Relaxed surfaces of ICuGa15As15 (Cm)

Miller indices refer to the conventional cell with roughly a = 13.9 Å, b = 16.1 Å, c = 6.6 Å, beta = 90.0°. A slab's termination, or an adsorbate's site, needn't be the most stable one. Unless it was free, the lattice is the bulk crystal's, which may come from another functional.

A (110) slab (15 As, 1 Cu, 15 Ga and 1 I atoms), relaxed in r2SCAN with the first 12 atoms held:
32
Lattice="6.6093 0 0 0.0004 10.6359 0 0 0 23.9862" pbc="T T F"
Ga 0.011 3.063 10.211
As 4.145 3.059 10.216
As 0.807 7.623 11.145
Ga 3.265 7.612 11.137
As 4.161 9.889 11.488
Ga 0.038 9.934 11.55
As 0.83 3.822 12.393
Ga 3.295 3.824 12.388
As 4.163 6.08 12.839
Ga 0.037 6.081 12.903
Ga 3.143 0.249 13.458
As 0.775 10.623 13.76
As 0.757 8.229 7.037
As 4.079 0.119 7.447
Ga 3.006 8.627 7.746
Ga 6.336 10.157 8.013
As 0.703 4.472 8.306
Ga 0.089 6.77 8.926
As 4.169 6.846 8.935
Ga 2.948 4.758 8.967
Ga 3.323 0.761 9.697
As 0.836 0.789 9.758
As 4.183 2.32 14.143
Ga 0.086 2.29 14.181
Cu 6.486 8.909 15.002
Ga 3.225 6.547 15.052
As 0.804 6.813 15.128
I 4.021 9.184 15.632
Ga 3.003 3.414 15.97
Ga 6.382 4.939 16.223
As 0.763 2.776 16.512
As 4.109 5.305 16.958

A (010) slab (30 As, 2 Cu, 30 Ga and 2 I atoms), relaxed in r2SCAN:
64
Lattice="6.6093 0 0 0.0007 13.9308 0 0 0 30.3918" pbc="T T F"
As 4.156 13.922 6.982
As 0.788 2.453 7.086
Ga 6.407 0.367 7.729
Ga 3.021 1.966 7.759
Ga 3.29 12.447 8.69
As 0.753 5.988 8.937
As 4.12 10.198 8.943
As 0.909 12.689 9.091
Ga 0.167 3.608 9.186
As 4.225 3.555 9.183
Ga 2.995 5.622 9.595
Ga 6.352 10.684 9.593
Ga 0.061 6.915 11.09
Ga 3.313 9.367 11.104
Cu 0.374 13.887 11.081
As 0.806 2.281 11.153
Ga 3.19 2.637 11.24
As 4.175 7.026 11.176
As 0.842 9.271 11.222
I 4.207 13.92 11.197
Ga 0.083 3.489 13.134
As 0.807 12.771 13.127
As 4.204 3.539 13.249
As 0.855 5.828 13.166
Ga 3.323 5.852 13.183
As 4.185 10.393 13.187
Ga 0.063 10.454 13.259
Ga 3.179 12.589 13.475
As 0.846 2.291 15.148
As 4.195 0.017 15.216
Ga 3.302 2.309 15.193
Ga 0.069 6.92 15.225
As 4.195 6.983 15.175
As 0.846 9.257 15.244
Ga 3.302 9.274 15.199
Ga 0.07 13.885 15.167
Ga 3.179 5.623 16.916
Ga 0.062 3.489 17.133
As 4.205 10.504 17.143
As 4.184 3.428 17.205
As 0.855 12.794 17.225
Ga 3.323 12.817 17.209
As 0.806 5.806 17.265
Ga 0.083 10.454 17.258
As 4.174 0.061 19.216
As 0.842 2.306 19.169
I 4.206 6.955 19.195
As 0.807 9.246 19.239
Ga 3.19 9.603 19.152
Ga 3.313 2.402 19.288
Cu 0.374 6.922 19.311
Ga 0.062 13.88 19.302
Ga 6.351 3.719 20.798
Ga 2.995 12.588 20.797
As 4.225 10.52 21.209
Ga 0.167 10.574 21.205
As 0.908 5.723 21.301
As 4.119 3.233 21.449
As 0.754 12.954 21.455
Ga 3.29 5.482 21.702
Ga 3.021 8.931 22.633
Ga 6.407 7.332 22.663
As 0.788 9.419 23.306
As 4.156 6.957 23.41

A (110) slab (15 As, 1 Cu, 15 Ga and 1 I atoms), relaxed in r2SCAN with the first 12 atoms held:
32
Lattice="6.6093 0 0 0.0004 10.6359 0 0 0 23.9435" pbc="T T F"
Ga 0.03 8.395 10.244
As 4.154 8.33 10.28
As 0.83 2.308 11.08
Ga 3.295 2.313 11.076
Ga 0.011 4.576 11.52
As 4.144 4.572 11.525
Ga 3.264 9.125 12.446
As 0.807 9.135 12.454
As 4.161 0.766 12.797
Ga 0.037 0.811 12.86
As 0.83 5.335 13.702
Ga 3.295 5.337 13.697
As 0.764 2.929 7.002
As 4.086 5.432 7.465
Ga 3.015 3.296 7.719
Ga 6.346 4.84 8.022
As 0.731 9.773 8.327
Ga 0.098 1.449 8.875
As 4.181 1.502 8.887
Ga 2.98 10.03 9.005
Ga 3.329 6.05 9.724
As 0.843 6.108 9.783
As 4.158 7.605 14.146
Ga 0.058 7.634 14.32
Ga 3.217 1.855 14.779
Ga 6.303 3.615 14.955
As 0.822 1.505 15.094
As 4.048 3.963 15.624
Ga 2.777 8.473 15.922
Cu 0.123 10.225 16.176
As 0.63 8.029 16.674
I 4.123 0.016 16.865

A (100) slab (30 As, 2 Cu, 30 Ga and 2 I atoms), relaxed in r2SCAN with the first 32 atoms held:
64
Lattice="6.6093 0 0 0 16.0755 0 0 0 25.9418" pbc="T T F"
Ga 0.037 1.968 10.618
As 4.161 2.043 10.6
Ga 0.03 5.987 10.64
Ga 0.03 10.088 10.64
As 4.161 14.033 10.6
Ga 0.037 14.107 10.618
As 4.153 6.013 10.709
As 4.153 10.063 10.709
Ga 3.142 0 11.437
As 0.774 0 11.836
As 0.806 3.98 11.825
Ga 3.264 3.994 11.826
As 0.803 8.038 11.785
Ga 3.263 8.038 11.811
As 0.806 12.095 11.825
Ga 3.264 12.082 11.826
Cu 0.31 0 14.131
I 4.165 0 14.131
As 4.163 4.037 14.115
Ga 0.011 8.038 14.105
As 4.144 8.038 14.111
As 4.163 12.038 14.115
Ga 0.037 3.994 14.163
Ga 0.037 12.081 14.163
As 0.771 1.978 15.293
As 0.83 6.036 15.257
Ga 3.295 6.037 15.252
As 0.83 10.04 15.257
Ga 3.295 10.038 15.252
As 0.771 14.098 15.293
Ga 3.138 2.313 15.485
Ga 3.138 13.763 15.485
As 4.03 0 6.937
As 4.047 3.987 6.935
As 4.047 12.088 6.935
I 4.003 8.038 7.057
Ga 6.266 0 7.672
Ga 6.288 4.002 7.716
Ga 6.288 12.073 7.716
Cu 6.464 8.038 7.756
Ga 3.41 1.996 8.229
Ga 3.41 14.08 8.229
As 0.887 1.99 8.268
As 0.811 6.02 8.309
As 0.811 10.055 8.309
As 0.887 14.086 8.268
Ga 3.227 5.682 8.462
Ga 3.227 10.393 8.462
Ga 0.121 6.029 17.639
As 4.183 6.03 17.593
Ga 0.121 10.046 17.639
As 4.183 10.046 17.593
Ga 0.142 2.049 17.664
As 4.189 2.033 17.701
Ga 0.142 14.026 17.664
As 4.189 14.042 17.701
Ga 2.926 0 18.24
Ga 2.952 8.038 18.203
Ga 2.937 4.059 18.303
Ga 2.937 12.017 18.303
As 0.716 8.038 18.939
As 0.693 0 18.956
As 0.694 4.054 19.009
As 0.694 12.021 19.009

A (130) slab (45 As, 3 Cu, 45 Ga and 3 I atoms), relaxed in r2SCAN with the first 44 atoms held:
96
Lattice="6.6093 0 0 0.0011 22.3887 0 0 0 29.4769" pbc="T T F"
As 0.83 6.165 11.468
Ga 3.295 6.17 11.464
Cu 0.312 22.385 11.695
I 4.166 22.386 11.695
Ga 3.264 10.101 12.141
As 0.807 10.106 12.154
Ga 0.037 3.982 12.271
As 4.161 4.025 12.334
As 0.83 14.114 12.732
Ga 3.295 14.12 12.731
As 4.163 7.949 12.923
Ga 0.037 7.919 12.98
Ga 3.263 18.049 13.363
As 0.804 18.074 13.354
As 4.161 11.945 13.522
Ga 0.038 11.955 13.598
As 0.772 22.011 13.958
Ga 0.011 15.908 14.187
As 4.145 15.903 14.189
Ga 3.139 21.951 14.34
As 0.806 3.577 14.583
Ga 3.264 3.582 14.595
As 4.154 19.805 14.858
Ga 0.031 19.878 14.856
Ga 3.139 7.289 15.024
As 0.771 7.589 15.268
Ga 0.037 1.401 15.435
As 4.163 1.461 15.458
Ga 3.143 11.898 15.729
As 0.775 11.525 15.873
Ga 0.03 5.404 16.03
As 4.153 5.348 16.079
As 0.83 15.552 16.469
Ga 3.295 15.556 16.466
Cu 0.311 9.383 16.697
I 4.166 9.383 16.696
Ga 3.265 19.488 17.143
As 0.807 19.493 17.155
Ga 0.038 13.369 17.273
As 4.161 13.412 17.336
As 0.83 1.112 17.733
Ga 3.295 1.118 17.732
As 4.163 17.335 17.924
Ga 0.037 17.306 17.981
As 0.736 0.814 7.013
As 0.697 4.808 7.473
Ga 2.985 0.619 7.763
As 4.133 20.891 7.755
Ga 2.932 4.676 8.201
As 0.709 8.728 8.17
Ga 6.397 21.469 8.381
As 4.185 2.61 8.537
Ga 0.126 2.666 8.545
As 0.713 12.631 8.804
Ga 2.942 8.597 8.898
Ga 0.119 6.541 9.124
As 4.185 6.527 9.16
As 0.727 16.571 9.369
Ga 2.945 12.52 9.535
Ga 0.113 10.466 9.806
As 4.182 10.456 9.845
Ga 3.133 20.254 9.851
Ga 2.962 16.465 10.116
As 0.789 20.506 10.319
Ga 0.12 14.416 10.383
As 4.192 14.408 10.42
Ga 3.138 2.48 10.775
As 0.758 2.146 10.86
Ga 0.046 18.27 10.988
As 4.152 18.365 11.054
As 0.82 5.05 18.339
Ga 3.293 5.165 18.392
As 4.153 21.324 18.531
Ga 0.03 21.336 18.599
As 0.875 9.001 19.001
As 4.139 2.96 19.155
Ga 0.019 2.896 19.253
Ga 6.313 6.958 19.331
Ga 3.263 8.939 19.516
As 0.862 12.938 19.585
Ga 3.369 12.951 19.647
Ga 6.296 10.841 19.919
As 4.078 6.738 20.1
Ga 3.217 16.629 20.067
As 0.804 16.941 20.291
Ga 6.284 14.84 20.491
As 4.076 10.858 20.734
Ga 3.214 21.241 20.79
As 0.795 20.956 20.911
Ga 3.029 2.121 21.142
Cu 6.464 18.866 21.132
As 4.043 14.692 21.26
As 0.769 2.788 21.599
Ga 6.377 0.607 21.673
I 4.002 18.745 21.835
As 4.1 0.409 22.45
